Relaxed structures from a DFT study of the reaction H2O(g) → OH* + H* (dissociative adsorption; OH goes to the In atom and H to the P atom) at two top atoms that surface each other across a trough (bare In and bare P) on clean InP(110)

They can include metastable forms, forms that only their symmetry keeps from distorting, and reference structures, such as a clean host or a free molecule. Many lattices were held, and may come from another functional. Learned potentials proposed many of the starting structures, and made any amorphous part.

A slab (14 H, 30 In, 1 O and 30 P atoms), relaxed in r2SCAN+rVV10 with the first 24 atoms held:
75
Lattice="12.4857 0 0 0 11.7716 0 0 0 25" pbc="T T F"
H 0 1.01 6
H 4.162 1.01 6
H 8.324 1.01 6
H 0 6.896 6
H 4.162 6.896 6
H 8.324 6.896 6
H 2.081 3.589 6.261
H 6.243 3.589 6.261
H 10.405 3.589 6.261
H 2.081 9.475 6.261
H 6.243 9.475 6.261
H 10.405 9.475 6.261
In 0 0 7.429
In 4.162 0 7.429
In 8.324 0 7.429
P 2.081 4.414 7.429
P 6.243 4.414 7.429
P 10.405 4.414 7.429
In 0 5.886 7.429
In 4.162 5.886 7.429
In 8.324 5.886 7.429
P 2.081 10.3 7.429
P 6.243 10.3 7.429
P 10.405 10.3 7.429
P 4.162 1.397 9.528
P 8.326 1.389 9.533
P 12.483 1.39 9.532
In 2.076 2.866 9.482
In 6.247 2.864 9.48
In 10.405 2.866 9.48
P 4.162 7.271 9.53
P 8.326 7.27 9.538
P 12.484 7.273 9.537
In 2.081 8.745 9.472
In 6.244 8.746 9.477
In 10.404 8.752 9.483
P 2.081 4.294 11.602
P 6.249 4.291 11.602
P 10.409 4.291 11.605
In 0.002 5.778 11.581
In 4.17 5.77 11.568
In 8.326 5.778 11.585
P 2.081 10.208 11.572
P 6.244 10.19 11.593
P 10.398 10.194 11.599
In 4.171 11.685 11.574
In 8.315 11.684 11.588
In 12.477 11.678 11.58
P 4.167 7.271 13.62
P 0.011 1.371 13.682
P 4.162 1.403 13.663
P 8.308 1.402 13.678
P 0.007 7.275 13.662
P 8.327 7.271 13.667
In 2.098 8.743 13.685
In 6.242 8.741 13.737
In 10.41 8.743 13.741
In 2.078 2.877 13.773
In 6.227 2.902 13.792
In 10.408 2.852 13.761
In 8.295 5.388 15.345
In 12.47 5.382 15.328
In 0 11.246 15.338
In 4.203 11.284 15.309
In 8.335 11.272 15.325
In 4.12 5.541 15.46
P 2.124 10.014 15.93
P 10.387 4.149 15.976
P 2.066 4.155 15.978
P 6.199 4.193 15.999
P 6.258 10.018 15.973
P 10.407 10.009 15.983
H 3.333 8.01 16.8
O 3.776 7.194 17.123
H 3.231 6.891 17.86

A slab (14 H, 30 In, 1 O and 30 P atoms), relaxed in r2SCAN+rVV10 with the first 24 atoms held:
75
Lattice="12.4857 0 0 0 11.7716 0 0 0 25" pbc="T T F"
H 0 1.01 6
H 4.162 1.01 6
H 8.324 1.01 6
H 0 6.896 6
H 4.162 6.896 6
H 8.324 6.896 6
H 2.081 3.589 6.261
H 6.243 3.589 6.261
H 10.405 3.589 6.261
H 2.081 9.475 6.261
H 6.243 9.475 6.261
H 10.405 9.475 6.261
In 0 0 7.429
In 4.162 0 7.429
In 8.324 0 7.429
P 2.081 4.414 7.429
P 6.243 4.414 7.429
P 10.405 4.414 7.429
In 0 5.886 7.429
In 4.162 5.886 7.429
In 8.324 5.886 7.429
P 2.081 10.3 7.429
P 6.243 10.3 7.429
P 10.405 10.3 7.429
P 4.166 1.398 9.527
P 8.329 1.386 9.535
P 12.481 1.397 9.526
In 2.079 2.868 9.484
In 6.253 2.866 9.479
In 10.402 2.873 9.484
P -0.001 7.27 9.543
P 4.164 7.266 9.53
P 8.325 7.278 9.537
In 2.086 8.737 9.458
In 6.239 8.746 9.478
In 10.405 8.751 9.484
P 2.082 10.215 11.548
P 2.087 4.295 11.601
P 6.256 4.299 11.591
P 10.399 4.317 11.595
In 0.006 5.782 11.599
In 4.177 5.772 11.579
In 8.316 5.804 11.597
P 6.253 10.18 11.606
P 10.398 10.192 11.606
In 4.186 11.673 11.562
In 8.315 11.687 11.594
In 12.474 11.676 11.562
P 0.012 1.436 13.62
P 4.181 1.416 13.636
P 4.185 7.217 13.641
In 2.131 8.655 13.577
P 8.299 1.418 13.672
In 10.388 2.891 13.749
P 0.009 7.258 13.705
P 8.328 7.268 13.705
In 6.224 8.714 13.748
In 10.414 8.731 13.74
In 2.116 2.926 13.801
In 6.224 2.957 13.802
In 8.32 11.298 15.318
In 4.407 11.368 15.317
In 12.287 11.387 15.291
In 0.029 5.344 15.382
In 8.283 5.367 15.388
P 2.102 10.305 15.599
In 4.109 5.702 15.718
P 2.099 4.126 16.009
P 10.394 4.141 15.981
P 6.181 4.193 16.013
P 6.305 9.974 16.025
P 10.376 10.009 16.002
H 2.149 9.364 16.657
O 3.834 7.334 16.94
H 4.004 7.153 17.87

A slab (14 H, 30 In, 1 O and 30 P atoms), relaxed in r2SCAN+rVV10 with the first 24 atoms held:
75
Lattice="12.4857 0 0 0 11.7716 0 0 0 25" pbc="T T F"
H 0 1.01 6
H 4.162 1.01 6
H 8.324 1.01 6
H 0 6.896 6
H 4.162 6.896 6
H 8.324 6.896 6
H 2.081 3.589 6.261
H 6.243 3.589 6.261
H 10.405 3.589 6.261
H 2.081 9.475 6.261
H 6.243 9.475 6.261
H 10.405 9.475 6.261
In 0 0 7.429
In 4.162 0 7.429
In 8.324 0 7.429
P 2.081 4.414 7.429
P 6.243 4.414 7.429
P 10.405 4.414 7.429
In 0 5.886 7.429
In 4.162 5.886 7.429
In 8.324 5.886 7.429
P 2.081 10.3 7.429
P 6.243 10.3 7.429
P 10.405 10.3 7.429
P 4.16 1.399 9.527
P 8.325 1.39 9.532
P 12.481 1.391 9.534
In 2.073 2.865 9.482
In 6.245 2.863 9.478
In 10.401 2.868 9.481
P 0.003 7.272 9.54
P 4.164 7.271 9.527
P 8.33 7.271 9.538
In 2.086 8.747 9.475
In 6.245 8.743 9.472
In 10.411 8.753 9.485
P 2.079 4.288 11.605
P 6.25 4.286 11.6
P 10.41 4.282 11.611
In 0.001 5.776 11.585
In 4.164 5.76 11.558
In 8.331 5.77 11.58
P 2.086 10.211 11.575
P 6.25 10.208 11.572
P 10.412 10.203 11.599
In 0.005 11.692 11.591
In 4.169 11.693 11.576
In 8.33 11.688 11.587
P 4.169 7.265 13.593
P 0.03 1.389 13.697
P 4.168 1.41 13.67
P 8.31 1.386 13.692
P 0.008 7.275 13.662
P 8.328 7.273 13.656
In 2.101 8.738 13.686
In 6.236 8.74 13.686
In 10.41 8.74 13.731
In 10.411 2.844 13.775
In 2.1 2.91 13.801
In 6.24 2.906 13.795
In 0.014 5.392 15.341
In 8.329 5.394 15.338
In -0.001 11.248 15.334
In 8.341 11.249 15.333
In 4.169 11.278 15.3
In 4.172 5.582 15.486
P 2.106 9.998 15.936
P 6.233 10.001 15.935
P 2.11 4.202 16.005
P 6.234 4.2 15.999
P 10.413 4.155 15.979
P 10.412 9.993 15.982
H 3.403 7.944 16.925
H 4.942 7.946 16.925
O 4.173 7.352 17.045

A slab (14 H, 30 In, 1 O and 30 P atoms), relaxed in r2SCAN+rVV10 with the first 24 atoms held:
75
Lattice="12.4857 0 0 0 11.7716 0 0 0 25" pbc="T T F"
H 0 1.01 6
H 4.162 1.01 6
H 8.324 1.01 6
H 0 6.896 6
H 4.162 6.896 6
H 8.324 6.896 6
H 2.081 3.589 6.261
H 6.243 3.589 6.261
H 10.405 3.589 6.261
H 2.081 9.475 6.261
H 6.243 9.475 6.261
H 10.405 9.475 6.261
In 0 0 7.429
In 4.162 0 7.429
In 8.324 0 7.429
P 2.081 4.414 7.429
P 6.243 4.414 7.429
P 10.405 4.414 7.429
In 0 5.886 7.429
In 4.162 5.886 7.429
In 8.324 5.886 7.429
P 2.081 10.3 7.429
P 6.243 10.3 7.429
P 10.405 10.3 7.429
P 4.159 1.397 9.527
P 8.325 1.391 9.531
P 12.482 1.391 9.533
In 2.074 2.867 9.484
In 6.244 2.864 9.479
In 10.402 2.869 9.482
P 0.005 7.271 9.539
P 4.165 7.271 9.53
P 8.331 7.274 9.535
In 2.086 8.749 9.48
In 6.246 8.742 9.469
In 10.413 8.752 9.484
P 2.077 4.294 11.606
P 6.245 4.291 11.6
P 10.405 4.29 11.606
In 0 5.78 11.587
In 4.159 5.771 11.57
In 8.325 5.774 11.576
P 2.083 10.195 11.592
P 6.249 10.208 11.566
P 10.416 10.195 11.599
In 0.009 11.686 11.587
In 4.159 11.685 11.572
In 8.336 11.679 11.578
P 4.16 7.277 13.619
P 0.023 1.402 13.677
P 4.163 1.403 13.662
P 8.319 1.372 13.681
P 0.002 7.271 13.67
P 8.321 7.273 13.657
In 2.082 8.746 13.733
In 6.232 8.744 13.68
In 10.405 8.739 13.739
In 10.41 2.849 13.764
In 2.101 2.906 13.797
In 6.247 2.874 13.769
In 8.338 5.375 15.316
In 8.327 11.242 15.33
In 4.124 11.278 15.302
In 12.477 11.272 15.32
In 0.028 5.392 15.352
In 4.202 5.543 15.455
P 6.205 10.01 15.926
P 10.422 4.149 15.975
P 2.126 4.196 16.006
P 6.255 4.153 15.973
P 2.068 10.017 15.971
P 10.406 10.008 15.978
H 5.009 7.984 16.829
O 4.586 7.155 17.144
H 5.171 6.817 17.834
